Relaxed surfaces of Li2Rh3Si5 (Ibam)

Miller indices refer to the conventional cell with roughly a = 9.1 Å, b = 12.4 Å, c = 5.3 Å. A slab's termination, or an adsorbate's site, needn't be the most stable one. Unless it was free, the lattice is the bulk crystal's, which may come from another functional.

A (101) slab (12 Li, 18 Rh and 30 Si atoms), relaxed in r2SCAN:
60
Lattice="8.151 0 0 -1.3883 8.0319 0 0 0 27.3261" pbc="T T F"
Rh 3.188 6.511 7.392
Rh 0.552 0.459 7.895
Si 0.797 2.7 7.89
Si 0.93 6.853 7.892
Si 6.634 2.016 8.045
Li 6.753 5.097 7.96
Li 3.8 1.127 8.168
Si 3.807 4.565 8.187
Si 4.994 7.634 8.16
Rh 1.477 4.614 8.777
Rh 5.148 3.248 9.506
Si 1.799 0.247 9.906
Li 2.83 6.701 10.131
Si 0.085 5.887 10.221
Rh 6.306 7.527 10.179
Si 5.767 1.02 10.253
Si 2.888 3.427 10.272
Li -0.365 3.044 10.465
Si 5.874 5.174 10.572
Rh 3.504 1.279 11.021
Rh 1.496 4.642 11.756
Si 7.307 0.782 12.193
Li 5.248 2.967 12.439
Si 4.92 0.06 12.531
Si 2.078 2.462 12.526
Si -0.763 4.874 12.537
Rh 5.484 6.497 12.511
Li 0.737 7.282 12.641
Si 3.248 5.655 12.832
Rh -0.158 2.664 13.293
Rh 3.481 1.282 14.033
Si 6.838 6.324 14.494
Li 1.198 4.697 14.686
Si 1.245 1.485 14.8
Si 6.554 3.886 14.795
Rh 4.602 5.481 14.815
Si 2.698 7.104 14.789
Li 6.226 0.98 14.887
Si 4.167 3.164 15.133
Rh 0.439 7.336 15.57
Rh -0.181 2.668 16.305
Si 4.211 6.805 16.754
Li 3.688 0.903 16.861
Si 0.434 0.519 17.054
Si 5.706 2.926 17.073
Rh 3.78 4.451 17.148
Si 1.85 6.091 17.106
Li -0.896 5.277 17.195
Si 1.524 3.699 17.42
Rh 6.326 0.698 17.82
Rh 0.458 7.364 18.549
Si 6.278 7.413 19.14
Li -0.477 2.819 19.159
Si 5.091 4.344 19.166
Si 4.839 1.931 19.281
Si 2.526 1.246 19.437
Rh 2.77 3.488 19.431
Si 1.004 5.125 19.434
Li 3.333 6.881 19.366
Rh 6.897 5.467 19.934

A (121) slab (12 Li, 18 Rh and 30 Si atoms), relaxed in r2SCAN:
60
Lattice="8.151 0 0 -3.3228 9.9601 0 0 0 24.9206" pbc="T T F"
Li -1.24 4.819 7.398
Li -2.677 9.35 7.588
Si -0.504 1.856 7.699
Rh 2.076 4.048 7.904
Si 0.722 8.99 8.129
Rh 6.068 0.138 8.187
Si 5.035 6.532 8.244
Si 1.778 1.842 8.299
Si 4.292 4.139 8.526
Rh -0.9 7.411 8.49
Si 0.837 5.95 8.789
Rh 6.066 2.883 9.241
Si 3.453 8.21 9.184
Si 0.242 3.542 9.363
Rh 2.485 0.133 9.618
Rh 3.073 5.909 9.608
Si 4.642 1.067 9.707
Si -2.327 8.263 10.125
Li 7.85 0.878 10.333
Li -1.791 5.503 10.465
Li 0.424 8.024 10.937
Li 2.361 2.766 11.049
Si 1.092 5.29 11.168
Si 5.522 2.699 11.525
Rh 3.869 7.636 11.488
Rh -0.368 3.431 11.67
Si 1.848 0.002 11.927
Si 3.421 5.301 11.939
Rh 4.118 0.833 12.005
Si 2.517 9.351 12.44
Si -2.069 7.594 12.481
Rh -0.346 6.152 12.916
Si 0.351 1.683 12.981
Si 1.924 6.983 12.994
Rh 4.14 3.553 13.251
Si 6.401 4.285 13.395
Rh 4.73 9.309 13.433
Si 2.68 1.694 13.753
Li 1.41 4.218 13.871
Li 0.025 8.92 13.984
Li 5.562 1.481 14.455
Li 4.072 6.106 14.587
Si 2.776 8.681 14.796
Si -0.87 5.917 15.214
Rh 0.699 1.075 15.313
Rh 1.286 6.851 15.303
Si 3.53 3.442 15.558
Rh 5.857 4.101 15.679
Si 5.147 8.734 15.737
Si 2.934 1.034 16.131
Si -0.521 2.845 16.394
Rh 1.348 9.533 16.431
Si 1.994 5.143 16.621
Si 6.887 0.452 16.677
Rh 5.854 6.846 16.733
Si -0.273 7.954 16.791
Rh 1.696 2.937 17.016
Si 4.275 5.128 17.222
Li 3.126 7.595 17.333
Li 5.011 2.165 17.523

A (011) slab (12 Li, 18 Rh and 30 Si atoms), relaxed in r2SCAN:
60
Lattice="8.151 0 0 -3.1083 7.5351 0 0 0 28.494" pbc="T T F"
Si 5.063 2.33 7.279
Si 3.976 6.268 7.588
Li 2.216 1.63 7.94
Rh 3.547 4.095 7.887
Rh 6.857 0.968 8.009
Si 1.446 4.971 8.287
Li 6.313 4.291 8.715
Si 4.703 0.411 8.783
Rh -0.147 6.53 8.901
Si -2.449 7.146 9.093
Si 4.076 2.747 9.693
Si 0.078 1.926 9.774
Rh 1.808 3.401 10.138
Li 3.634 5.481 10.368
Rh 5.986 1.474 10.526
Si 0.374 5.204 10.68
Li 2.653 0.751 11.098
Rh -1.86 5.837 11.135
Si 5.594 3.688 11.426
Si 7.939 0.172 11.516
Si 3.201 3.314 12.08
Si 2.476 7.327 12.222
Li 0.442 2.704 12.632
Rh 1.758 5.173 12.583
Rh 5.124 2.005 13.013
Si -0.495 5.779 13.057
Rh 1.18 0.086 13.512
Li 4.476 5.443 13.469
Si 2.906 1.553 13.827
Si 7.072 0.738 13.979
Si 2.35 3.866 14.515
Si 6.516 3.051 14.668
Rh 0.091 4.518 14.982
Li 1.838 6.697 15.025
Si -1.342 6.36 15.437
Rh 4.298 2.599 15.481
Li 0.83 1.9 15.862
Rh 4.556 6.966 15.912
Si 3.838 4.813 16.272
Si 6.221 1.29 16.414
Si 1.484 4.432 16.978
Si 3.828 0.916 17.068
Li -1.382 3.853 17.396
Rh 0.023 6.302 17.359
Si -2.211 6.935 17.815
Rh 3.436 3.13 17.968
Li 2.68 6.658 18.126
Rh 7.615 1.203 18.356
Si 1.194 2.678 18.72
Si 5.347 1.857 18.801
Si 0.612 4.993 19.401
Rh -1.69 5.61 19.593
Si 4.72 4.193 19.711
Li 3.109 0.313 19.779
Si 4.868 7.168 20.207
Rh 2.566 3.637 20.485
Rh 5.876 0.509 20.607
Li -0.945 2.974 20.554
Si 2.338 5.871 20.906
Si 4.359 2.274 21.215

A (211) slab (16 Li, 24 Rh and 40 Si atoms), relaxed in r2SCAN:
80
Lattice="8.151 0 0 -0.3316 11.0637 0 0 0 27.2993" pbc="T T F"
Si 5.72 0.732 7.149
Si 3.381 1.222 7.074
Li 0.374 0.134 7.45
Rh 3.428 10.071 7.894
Rh 7.055 2.541 8.107
Si 5.615 9.56 8.074
Li 2.321 3.877 8.181
Si 7.721 4.728 8.183
Si 1.477 8.827 8.392
Si 4.783 2.593 8.68
Rh 5.444 4.849 8.845
Rh 0.753 6.588 8.864
Li 3.624 7.23 9.301
Rh 7.384 9.016 9.302
Si 0.674 1.996 9.43
Rh 2.981 1.08 9.477
Si 6.707 6.723 9.496
Li 6.386 0.601 9.966
Si 2.976 9.898 10.191
Si 0.658 10.729 10.164
Si 3.874 4.556 10.484
Si 1.525 5.262 10.516
Li 6.724 3.707 10.771
Rh 2.049 2.972 11.134
Si 4.255 2.106 11.196
Si 5.947 8.567 11.181
Li 0.939 8.089 11.311
Rh 5.334 6.294 11.371
Si 0.119 1.529 11.839
Rh 3.691 8.692 11.968
Rh 7.322 10.286 12.037
Si 3.057 6.378 12.149
Rh 5.972 1.658 12.608
Li 1.881 10.896 12.735
Rh 1.159 4.857 12.821
Si 7.084 5.792 12.777
Si 5.082 10.415 12.825
Li 4.583 4.206 13.226
Si 1.629 2.606 13.485
Si 7.404 3.393 13.48
Si 2.233 8.228 13.819
Si -0.143 9.015 13.814
Li 5.054 7.415 14.073
Si 4.555 1.206 14.474
Si 2.553 5.829 14.522
Rh 0.327 6.765 14.478
Li 7.756 0.725 14.565
Rh 3.665 9.963 14.691
Si 6.58 5.243 15.15
Rh 2.315 1.335 15.262
Rh 5.946 2.929 15.331
Si 1.367 10.092 15.46
Rh 4.303 5.327 15.928
Li 0.547 3.532 15.988
Si 3.69 3.054 16.118
Si 5.382 9.515 16.103
Rh 7.588 8.649 16.165
Li 2.913 7.915 16.528
Si -0.039 6.359 16.783
Si 5.763 7.065 16.815
Si 0.828 0.892 17.135
Si 6.661 1.723 17.108
Li 3.251 11.02 17.333
Si 2.93 4.898 17.804
Rh 6.655 10.541 17.822
Si 0.812 9.625 17.87
Rh 2.253 2.606 17.997
Li 6.013 4.391 17.998
Rh 0.732 5.034 18.435
Rh 4.193 6.772 18.454
Si 4.854 9.029 18.619
Si 0.008 2.795 18.907
Si 1.916 6.893 19.116
Li 7.316 7.744 19.119
Si 4.021 2.061 19.225
Rh 2.582 9.08 19.192
Rh 6.209 1.55 19.405
Li 1.444 0.423 19.849
Si 3.917 10.889 20.15
Si 6.256 10.399 20.225

A (100) slab (12 Li, 18 Rh and 30 Si atoms), relaxed in r2SCAN:
60
Lattice="5.2951 0 0 0 12.4704 0 0 0 27.5306" pbc="T T F"
Li 2.648 3.958 7.264
Li 0 8.512 7.264
Si 2.648 0.964 7.559
Si 0 11.506 7.559
Rh 0 4.301 8.818
Rh 2.648 8.169 8.818
Si 1.384 2.443 9.086
Si 3.911 2.443 9.086
Si 1.264 10.027 9.086
Si 4.031 10.027 9.086
Si 1.324 6.235 9.218
Si 3.971 6.235 9.218
Rh 1.324 0 9.412
Rh 3.971 0 9.412
Rh 2.648 4.393 9.939
Rh 0 8.078 9.939
Si 0 1.194 10.928
Si 2.648 11.277 10.928
Li 0 4.226 11.35
Li 2.648 8.244 11.35
Li 2.648 2.097 11.652
Li 0 10.373 11.652
Si 2.648 5.098 12.11
Si 0 7.372 12.11
Rh 0 1.861 13.072
Rh 2.648 10.609 13.072
Si 1.324 0 13.765
Si 3.971 0 13.765
Si 1.324 3.739 13.765
Si 3.971 3.739 13.765
Rh 1.324 6.235 13.765
Rh 3.971 6.235 13.765
Si 1.324 8.731 13.765
Si 3.971 8.731 13.765
Rh 2.648 1.861 14.459
Rh 0 10.609 14.459
Si 0 5.098 15.421
Si 2.648 7.372 15.421
Li 0 2.097 15.879
Li 2.648 10.373 15.879
Li 2.648 4.226 16.181
Li 0 8.244 16.181
Si 2.648 1.194 16.603
Si 0 11.277 16.603
Rh 0 4.393 17.591
Rh 2.648 8.078 17.591
Rh 1.324 0 18.119
Rh 3.971 0 18.119
Si 1.324 6.235 18.313
Si 3.971 6.235 18.313
Si 1.264 2.443 18.445
Si 4.031 2.443 18.445
Si 1.384 10.027 18.445
Si 3.911 10.027 18.445
Rh 2.648 4.301 18.712
Rh 0 8.169 18.712
Si 0 0.964 19.971
Si 2.648 11.506 19.971
Li 0 3.958 20.267
Li 2.648 8.512 20.267

A (130) slab (12 Li, 18 Rh and 30 Si atoms), relaxed in r2SCAN:
60
Lattice="5.2951 0 0 2.6476 14.9614 0 0 0 25.6758" pbc="T T F"
Li 5.224 12.693 7.22
Si 1.93 10.549 7.767
Si 2.478 8.21 8.041
Si 3.789 14.903 8.278
Si 6.721 14.91 8.317
Li 2.546 3.936 8.459
Rh 2.587 12.857 8.584
Si 5.202 4.664 8.921
Rh 5.257 2.306 9.077
Rh 3.945 6.727 9.124
Rh 1.252 6.565 9.215
Rh 5.419 11.024 9.169
Si 5.346 8.689 9.254
Rh 2.602 1.193 9.587
Li 2.92 10.084 10.125
Si 4.025 12.497 10.423
Si 6.601 12.481 10.514
Li 5.305 0.061 10.758
Si 2.674 5.636 10.783
Si 3.94 2.646 10.944
Si 1.299 2.656 10.947
Si 5.29 14.503 11.183
Si 4 7.809 11.291
Si 6.589 7.833 11.291
Li 5.36 10.327 11.87
Li 5.311 5.385 12.069
Si 2.693 11.494 12.312
Rh 2.635 3.999 12.357
Rh 2.667 9.212 12.731
Rh 6.623 13.419 12.838
Rh 3.968 13.459 12.838
Rh 5.275 2.705 12.945
Rh 5.307 7.917 13.319
Si 5.25 0.423 13.363
Li 2.632 6.532 13.607
Li 2.582 1.59 13.805
Si 1.354 4.083 14.385
Si 3.942 4.107 14.385
Si 5.3 12.375 14.493
Si 4.002 9.271 14.732
Si 6.644 9.26 14.729
Si 5.268 6.28 14.893
Li 2.638 11.856 14.917
Si 3.989 14.397 15.162
Si 6.565 14.381 15.253
Li 5.022 1.833 15.551
Rh 5.341 10.724 16.088
Si 2.596 3.227 16.422
Rh 2.524 0.893 16.507
Rh 1.395 5.351 16.461
Rh 3.998 5.189 16.552
Rh 2.685 9.61 16.599
Si 2.741 7.252 16.755
Rh 2.708 14.021 17.092
Li 5.396 7.98 17.217
Si 3.869 11.967 17.359
Si 6.801 11.975 17.397
Si 5.465 3.706 17.635
Si 0.718 1.367 17.909
Li 5.366 14.184 18.456

A (021) slab (24 Li, 36 Rh and 60 Si atoms), relaxed in r2SCAN:
120
Lattice="9.0668 0 0 0 16.3604 0 0 0 25.205" pbc="T T F"
Si 4.733 3.728 7.261
Si 6.283 5.506 7.259
Si 8.867 11.908 7.261
Si 7.318 13.686 7.259
Si 7.555 0.735 7.53
Si 6.045 8.915 7.53
Rh 5.386 1.458 7.619
Rh 4.644 7.101 7.568
Rh 8.214 9.639 7.619
Rh 8.957 15.281 7.568
Li 2.51 1.226 7.721
Si 8.736 7.394 7.664
Li 2.023 9.406 7.721
Si 4.865 15.574 7.664
Si 8.857 2.816 7.881
Rh 8.421 5.133 7.918
Si 4.744 10.997 7.881
Rh 5.18 13.313 7.918
Li 2.071 4.901 8.035
Li 2.463 13.081 8.035
Si 4.605 5.354 9.176
Si 8.995 13.534 9.176
Si 2.973 7.27 9.319
Si 1.56 15.45 9.319
Rh 0.029 0.913 9.435
Rh 3.78 3.102 9.436
Li 6.611 3.365 9.384
Rh 4.504 9.093 9.435
Rh 0.753 11.283 9.436
Li 6.99 11.545 9.384
Si 4.558 0.878 9.649
Si 9.042 9.058 9.649
Si 1.591 2.647 9.842
Rh 0.766 6.843 9.773
Si 2.943 10.827 9.842
Rh 3.768 15.023 9.773
Si 9.06 4.558 10.045
Li 7.019 6.586 9.986
Si 4.541 12.738 10.045
Li 6.581 14.766 9.986
Si 4.543 7.121 11.179
Si 9.057 15.301 11.179
Si 7.478 0.799 11.297
Li 2.49 5.046 11.289
Si 6.122 8.979 11.297
Li 2.044 13.227 11.289
Rh 5.259 4.838 11.42
Rh 8.342 13.018 11.42
Si 4.515 2.581 11.605
Rh 9.037 2.575 11.564
Si 0.018 10.761 11.605
Rh 4.563 10.755 11.564
Rh 5.286 0.325 11.805
Rh 8.314 8.505 11.805
Li 2.484 0.115 11.931
Si 7.446 4.365 11.899
Li 2.049 8.295 11.931
Si 6.154 12.546 11.899
Si 9.062 6.222 11.977
Si 4.539 14.402 11.977
Si 0.005 0.634 13.228
Si 4.528 8.814 13.228
Si 1.62 2.49 13.306
Li 6.583 6.74 13.274
Si 2.913 10.67 13.306
Li 7.017 14.921 13.274
Rh 3.781 6.531 13.4
Rh 0.753 14.711 13.4
Rh 0.03 4.28 13.641
Si 4.552 4.274 13.6
Rh 4.504 12.46 13.641
Si 9.048 12.454 13.6
Rh 3.808 2.018 13.785
Rh 0.725 10.198 13.785
Li 6.577 1.809 13.916
Si 1.589 6.057 13.908
Li 7.023 9.989 13.916
Si 2.944 14.237 13.908
Si 0.009 7.914 14.026
Si 4.524 16.094 14.026
Li 2.047 0.27 15.219
Si 0.007 2.297 15.16
Li 2.486 8.45 15.219
Si 4.526 10.477 15.16
Rh 8.301 0.012 15.432
Si 7.476 4.208 15.363
Rh 5.299 8.193 15.432
Si 6.124 12.388 15.363
Si 4.509 5.977 15.556
Si 0.024 14.157 15.556
Li 2.456 3.49 15.821
Rh 5.287 3.753 15.769
Rh 9.037 5.943 15.77
Li 2.077 11.671 15.821
Rh 8.313 11.933 15.769
Rh 4.563 14.123 15.77
Si 7.506 7.765 15.886
Si 6.094 15.946 15.886
Si 4.462 1.502 16.029
Si 0.072 9.682 16.029
Li 6.996 1.955 17.17
Li 6.604 10.135 17.17
Rh 0.646 1.722 17.287
Si 0.21 4.039 17.324
Rh 3.887 9.902 17.287
Si 4.323 12.219 17.324
Li 6.557 5.629 17.484
Si 4.202 7.641 17.541
Li 7.043 13.81 17.484
Si 0.331 15.821 17.541
Rh 3.68 5.397 17.586
Rh 0.11 7.934 17.637
Rh 0.853 13.577 17.586
Rh 4.423 16.115 17.637
Si 1.512 6.12 17.675
Si 3.021 14.301 17.675
Si 2.784 1.349 17.946
Si 4.334 3.127 17.944
Si 1.749 9.529 17.946
Si 0.2 11.308 17.944
